Relaxed structures: Fm-3m NaI(110) on I-42d CuInSe2(101)

4 cells of NaI(110) on 3 of CuInSe2(101), with [1-11] along [1-3-1]; the film is strained by +1.7% and −3.8% in the plane and +1.6% along its normal. The learned potential PET-MAD placed the film on the substrate, for up to three pairs of terminations. DFT then relaxed up to 6 Å on each side of the interface, with the rest of the substrate held and the rest of the film rigid, and the same atoms of each slab alone.

The interface (30 Cu, 32 I, 30 In, 32 Na and 60 Se atoms), relaxed in r2SCAN+rVV10:
184
Lattice="8.6791 6.4874 0 -8.6791 6.4874 0 0 0 57.6" pbc="T T F"
Se 1.609 2.059 7.294
Se -1.284 8.546 7.294
Se 4.502 8.546 7.294
Cu 0.001 0.68 8.067
Cu -2.892 7.167 8.067
Cu 2.894 7.167 8.067
Cu 0.295 3.376 8.662
Cu -2.598 9.863 8.662
Cu 3.188 9.863 8.662
Se -4.482 5.729 8.841
Se 1.304 5.729 8.841
Se 7.09 5.729 8.841
In -5.903 7.874 9.486
In -0.117 7.874 9.486
In 5.669 7.874 9.486
Se -1.355 3.284 10.3
Se -4.248 9.772 10.3
Se 1.538 9.772 10.3
In -2.915 5.309 10.889
In 2.871 5.309 10.889
In -0.022 11.796 10.889
Se -7.224 7.289 11.691
Se -1.438 7.289 11.691
Se 4.348 7.289 11.691
Cu 0 2.654 12.184
Cu -2.893 9.141 12.184
Cu 2.893 9.141 12.184
Se -4.514 4.598 12.831
Se 1.272 4.598 12.831
Se -1.621 11.085 12.831
Cu -5.786 6.542 13.478
Cu 0 6.542 13.478
Cu 5.786 6.542 13.478
Se -1.446 1.922 13.969
Se -4.34 8.409 13.969
Se 1.446 8.409 13.969
In -2.893 3.944 14.773
In 2.893 3.944 14.773
In 0 10.431 14.773
Se -7.058 5.888 15.42
Se -1.272 5.888 15.42
Se 4.514 5.888 15.42
In 0 1.345 16.068
In -2.893 7.833 16.068
In 2.893 7.833 16.068
Se -4.34 3.368 16.871
Se 1.446 3.368 16.871
Se -1.446 9.855 16.871
Cu -5.786 5.234 17.362
Cu 0 5.234 17.362
Cu 5.786 5.234 17.362
Se -4.514 7.178 18.01
Se 1.272 7.178 18.01
Se 7.058 7.178 18.01
Cu -2.893 2.635 18.657
Cu 2.893 2.635 18.657
Cu 0 9.123 18.657
Se -1.447 4.502 19.148
Se 4.34 4.502 19.148
Se 1.446 10.989 19.148
In 0 0.037 19.952
In -2.893 6.524 19.952
In 2.893 6.524 19.952
Se 1.621 1.981 20.599
Se -1.272 8.469 20.599
Se 4.514 8.469 20.599
In 0 3.926 21.247
In -2.893 10.413 21.247
In 2.893 10.413 21.247
Se -4.34 5.948 22.05
Se 1.447 5.948 22.05
Se 7.233 5.948 22.05
Cu -5.786 7.814 22.541
Cu 0 7.814 22.541
Cu 5.786 7.814 22.541
Se -1.621 3.271 23.189
Se 4.165 3.271 23.189
Se 1.272 9.759 23.189
Cu -2.893 5.216 23.836
Cu 2.893 5.216 23.836
Cu 0 11.703 23.836
Se -7.233 7.082 24.327
Se -1.446 7.082 24.327
Se 4.339 7.082 24.327
In 0 2.617 25.131
In -2.893 9.104 25.131
In 2.893 9.104 25.131
Se -4.165 4.561 25.778
Se 1.621 4.561 25.778
Se -1.272 11.049 25.778
In -5.786 6.506 26.425
In 0 6.506 26.425
In 5.786 6.506 26.425
Se -1.45 2.047 27.243
Se -4.345 8.524 27.238
Se 1.459 8.499 27.236
Cu -0.003 10.357 27.71
Cu -2.958 3.867 27.75
Cu 2.837 3.868 27.759
Se -1.631 5.815 28.311
Se 4.148 5.833 28.33
Se -7.462 5.871 28.308
Cu -2.945 7.711 29.028
Cu -0.041 1.311 29.061
Cu 2.794 7.694 29.097
Se -1.433 9.573 29.484
Se 4.2 9.629 29.478
Se 1.449 3.16 29.611
In 5.933 5.277 30.122
In -5.834 5.269 30.232
In -0.04 5.218 30.283
Se -4.112 7.04 31.009
Se 7.432 7.168 31.041
Se 1.666 6.997 31.099
In 3.266 2.699 31.439
In -2.883 2.617 31.466
In 0.207 9.084 31.456
Se -1.815 4.841 32.097
Se 1.26 11.287 32.235
Se 4.748 4.602 32.287
I 3.896 8.7 33.779
Na -1.202 11.917 33.883
I -1.018 8.416 34.074
Na -5.326 5.355 34.184
Na 3.178 5.702 34.287
I -5.638 8.495 34.381
I -0.903 1.913 34.655
Na -0.936 4.959 34.67
Na -3.253 8.618 36.437
I 5.465 5.287 36.509
Na 1.057 8.608 36.518
I 1.146 11.675 36.542
I -3.244 5.383 36.6
Na 5.498 8.547 36.577
I 1.226 5.438 36.655
Na 1.131 1.921 36.778
I -1.071 8.567 38.842
I 3.301 8.554 38.825
Na -1.04 11.805 38.806
Na -5.41 5.297 38.859
Na -1.054 5.343 38.883
Na 3.375 5.311 38.886
I -5.349 8.56 38.899
I -1.056 2.095 38.967
Na 1.131 2.078 41.18
I -3.208 5.322 41.18
I 1.131 5.322 41.18
I 5.471 5.322 41.18
Na -3.208 8.566 41.18
Na 1.131 8.566 41.18
Na 5.471 8.566 41.18
I 1.131 11.809 41.18
I -1.039 2.078 43.472
Na -5.378 5.322 43.472
Na -1.039 5.322 43.472
Na 3.301 5.322 43.472
I -5.378 8.566 43.472
I -1.039 8.566 43.472
I 3.301 8.566 43.472
Na -1.039 11.809 43.472
Na 1.131 2.078 45.764
I -3.208 5.322 45.764
I 1.131 5.322 45.764
I 5.471 5.322 45.764
Na -3.208 8.566 45.764
Na 1.131 8.566 45.764
Na 5.471 8.566 45.764
I 1.131 11.809 45.764
I -1.04 2.079 48.02
I -5.38 8.566 48.02
I -1.04 8.566 48.02
I 3.299 8.566 48.02
Na -5.374 5.324 48.141
Na -1.034 5.324 48.141
Na 3.305 5.324 48.141
Na -1.034 11.812 48.141
Na 1.128 2.084 50.142
Na -3.212 8.572 50.142
Na 1.128 8.572 50.142
Na 5.467 8.572 50.142
I -3.206 5.322 50.376
I 1.133 5.322 50.376
I 5.473 5.322 50.376
I 1.133 11.81 50.376

The strained slab of Fm-3m NaI(110) alone (32 I and 32 Na atoms), relaxed in r2SCAN+rVV10:
64
Lattice="8.6791 6.4874 0 -8.6791 6.4874 0 0 0 30.24" pbc="T T F"
I -1.043 2.078 7.076
I -5.382 8.565 7.076
I -1.043 8.565 7.076
I 3.297 8.565 7.076
Na -5.387 5.325 7.33
Na -1.048 5.325 7.33
Na 3.292 5.325 7.33
Na -1.048 11.812 7.33
Na 1.128 2.078 9.304
Na -3.212 8.565 9.304
Na 1.128 8.565 9.304
Na 5.467 8.565 9.304
I -3.215 5.322 9.454
I 1.124 5.322 9.454
I 5.464 5.322 9.454
I 1.124 11.809 9.454
I -1.044 2.078 11.677
Na -5.384 5.321 11.728
Na -1.044 5.321 11.728
Na 3.295 5.321 11.728
I -5.383 8.565 11.677
I -1.044 8.565 11.677
I 3.296 8.565 11.677
Na -1.044 11.808 11.728
Na 1.127 2.079 13.968
I -3.213 5.323 13.968
I 1.127 5.323 13.968
I 5.466 5.323 13.968
Na -3.213 8.567 13.968
Na 1.127 8.567 13.968
Na 5.466 8.567 13.968
I 1.127 11.81 13.968
I -1.043 2.079 16.26
Na -5.383 5.323 16.26
Na -1.043 5.323 16.26
Na 3.296 5.323 16.26
I -5.383 8.567 16.26
I -1.043 8.567 16.26
I 3.296 8.567 16.26
Na -1.043 11.81 16.26
Na 1.127 2.079 18.552
I -3.213 5.323 18.552
I 1.127 5.323 18.552
I 5.466 5.323 18.552
Na -3.213 8.567 18.552
Na 1.127 8.567 18.552
Na 5.466 8.567 18.552
I 1.127 11.81 18.552
I -1.044 2.08 20.808
I -5.384 8.567 20.808
I -1.044 8.567 20.808
I 3.295 8.567 20.808
Na -5.378 5.326 20.928
Na -1.039 5.326 20.928
Na 3.301 5.326 20.928
Na -1.039 11.813 20.928
Na 1.123 2.086 22.93
Na -3.216 8.573 22.93
Na 1.123 8.573 22.93
Na 5.463 8.573 22.93
I -3.211 5.324 23.164
I 1.129 5.324 23.164
I 5.468 5.324 23.164
I 1.129 11.811 23.164

The interface (30 Cu, 32 I, 30 In, 32 Na and 60 Se atoms), relaxed in r2SCAN+rVV10:
184
Lattice="8.6791 6.4874 0 -8.6791 6.4874 0 0 0 57.6" pbc="T T F"
Se -4.401 5.8 7.269
Se 1.385 5.8 7.269
Se 7.171 5.8 7.269
Se -1.185 3.359 8.437
Se -4.078 9.846 8.437
Se 1.708 9.846 8.437
In -5.349 7.661 8.645
In 0.437 7.661 8.645
In 6.223 7.661 8.645
In -2.87 5.156 9.211
In 2.916 5.156 9.211
In 0.023 11.643 9.211
Se -7.359 7.267 10.172
Se -1.573 7.267 10.172
Se 4.214 7.267 10.172
Cu -0.144 2.715 10.494
Cu -3.037 9.202 10.494
Cu 2.749 9.202 10.494
Se -4.494 4.567 11.206
Se 1.292 4.567 11.206
Se -1.601 11.055 11.206
Cu -5.768 6.517 11.835
Cu 0.018 6.517 11.835
Cu 5.804 6.517 11.835
Se -1.458 1.921 12.363
Se -4.351 8.408 12.363
Se 1.434 8.408 12.363
In -2.893 3.944 13.158
In 2.893 3.944 13.158
In 0 10.431 13.158
Se -7.058 5.888 13.805
Se -1.272 5.888 13.805
Se 4.514 5.888 13.805
In 0 1.345 14.452
In -2.893 7.833 14.452
In 2.893 7.833 14.452
Se -4.34 3.368 15.256
Se 1.446 3.368 15.256
Se -1.446 9.855 15.256
Cu -5.786 5.234 15.747
Cu 0 5.234 15.747
Cu 5.786 5.234 15.747
Se -4.514 7.178 16.394
Se 1.272 7.178 16.394
Se 7.058 7.178 16.394
Cu -2.893 2.635 17.042
Cu 2.893 2.635 17.042
Cu 0 9.123 17.042
Se -1.447 4.502 17.533
Se 4.34 4.502 17.533
Se 1.446 10.989 17.533
In 0 0.037 18.336
In -2.893 6.524 18.336
In 2.893 6.524 18.336
Se 1.621 1.981 18.984
Se -1.272 8.469 18.984
Se 4.514 8.469 18.984
In 0 3.926 19.631
In -2.893 10.413 19.631
In 2.893 10.413 19.631
Se -4.34 5.948 20.435
Se 1.447 5.948 20.435
Se 7.233 5.948 20.435
Cu -5.786 7.814 20.926
Cu 0 7.814 20.926
Cu 5.786 7.814 20.926
Se -1.621 3.271 21.573
Se 4.165 3.271 21.573
Se 1.272 9.759 21.573
Cu -2.893 5.216 22.221
Cu 2.893 5.216 22.221
Cu 0 11.703 22.221
Se -7.233 7.082 22.712
Se -1.446 7.082 22.712
Se 4.339 7.082 22.712
In 0 2.617 23.515
In -2.893 9.104 23.515
In 2.893 9.104 23.515
Se -4.165 4.561 24.163
Se 1.621 4.561 24.163
Se -1.272 11.049 24.163
In -5.786 6.506 24.81
In 0 6.506 24.81
In 5.786 6.506 24.81
Se -1.446 2.041 25.614
Se -4.339 8.528 25.614
Se 1.447 8.528 25.614
Cu -2.893 3.907 26.105
Cu 2.893 3.907 26.105
Cu 0 10.395 26.105
Se -7.407 5.852 26.752
Se -1.621 5.852 26.752
Se 4.165 5.851 26.752
Cu -0.005 1.31 27.405
Cu -2.927 7.774 27.425
Cu 2.908 7.807 27.39
Se 1.472 3.148 27.899
Se -1.445 9.628 27.858
Se 4.361 9.663 27.901
In 0.046 5.186 28.645
In 5.745 5.108 28.683
In -5.761 5.196 28.652
Se 1.671 7.13 29.343
Se 7.299 7.122 29.274
Se -4.279 7.214 29.352
In 0.011 9.062 29.944
In -2.922 2.617 30.045
In 2.705 2.597 30.158
Se -1.375 4.624 30.744
Cu -2.504 6.676 30.737
Se 1.421 11.133 30.721
Se 4.321 4.596 30.819
Cu 0.26 0.201 30.86
Cu 3.304 6.741 31.002
Se -1.322 8.269 31.971
Se 1.141 1.941 32.109
Cu -2.621 10.181 32.07
Se 4.447 8.414 32.175
Cu 3.024 10.231 32.158
Cu 0.036 3.986 32.629
I 2.198 5.114 34.048
Na -1.995 1.668 34.152
I 6.71 5.032 34.236
I -1.878 4.8 34.39
I -6.171 4.963 34.429
Na 2.365 8.201 34.364
Na -6.185 8.171 34.497
Na -1.874 7.977 34.638
Na 4.499 4.981 36.438
Na 0.204 11.436 36.547
I 0.218 1.681 36.58
Na 0.29 4.919 36.572
I 4.579 8.142 36.609
Na -4.055 4.84 36.656
I -4.088 8.213 36.672
I 0.287 8.208 36.7
Na -1.924 1.685 38.883
I -6.271 4.945 38.911
I -1.905 4.947 38.921
I 2.426 4.923 38.878
Na -6.306 8.169 38.908
Na -1.912 8.209 38.948
Na 2.455 8.179 38.928
I -1.947 11.432 38.875
I 0.248 1.696 41.206
Na -4.092 4.94 41.206
Na 0.248 4.939 41.206
Na 4.587 4.939 41.206
I -4.092 8.183 41.206
I 0.248 8.183 41.206
I 4.587 8.183 41.206
Na 0.248 11.427 41.206
Na -1.922 1.696 43.498
I -6.262 4.94 43.498
I -1.922 4.94 43.498
I 2.417 4.939 43.498
Na -6.262 8.183 43.498
Na -1.922 8.183 43.498
Na 2.417 8.183 43.498
I -1.922 11.427 43.498
I 0.248 1.696 45.79
Na -4.092 4.94 45.79
Na 0.248 4.939 45.79
Na 4.587 4.939 45.79
I -4.092 8.183 45.79
I 0.248 8.183 45.79
I 4.587 8.183 45.79
Na 0.248 11.427 45.79
I -6.263 4.94 48.046
I -1.923 4.94 48.046
I 2.416 4.94 48.046
I -1.923 11.427 48.046
Na -1.918 1.699 48.167
Na -6.257 8.186 48.167
Na -1.918 8.186 48.167
Na 2.422 8.186 48.167
Na -4.095 4.946 50.168
Na 0.244 4.946 50.168
Na 4.584 4.946 50.168
Na 0.244 11.433 50.168
I 0.25 1.696 50.402
I -4.09 8.184 50.402
I 0.25 8.184 50.402
I 4.59 8.184 50.402
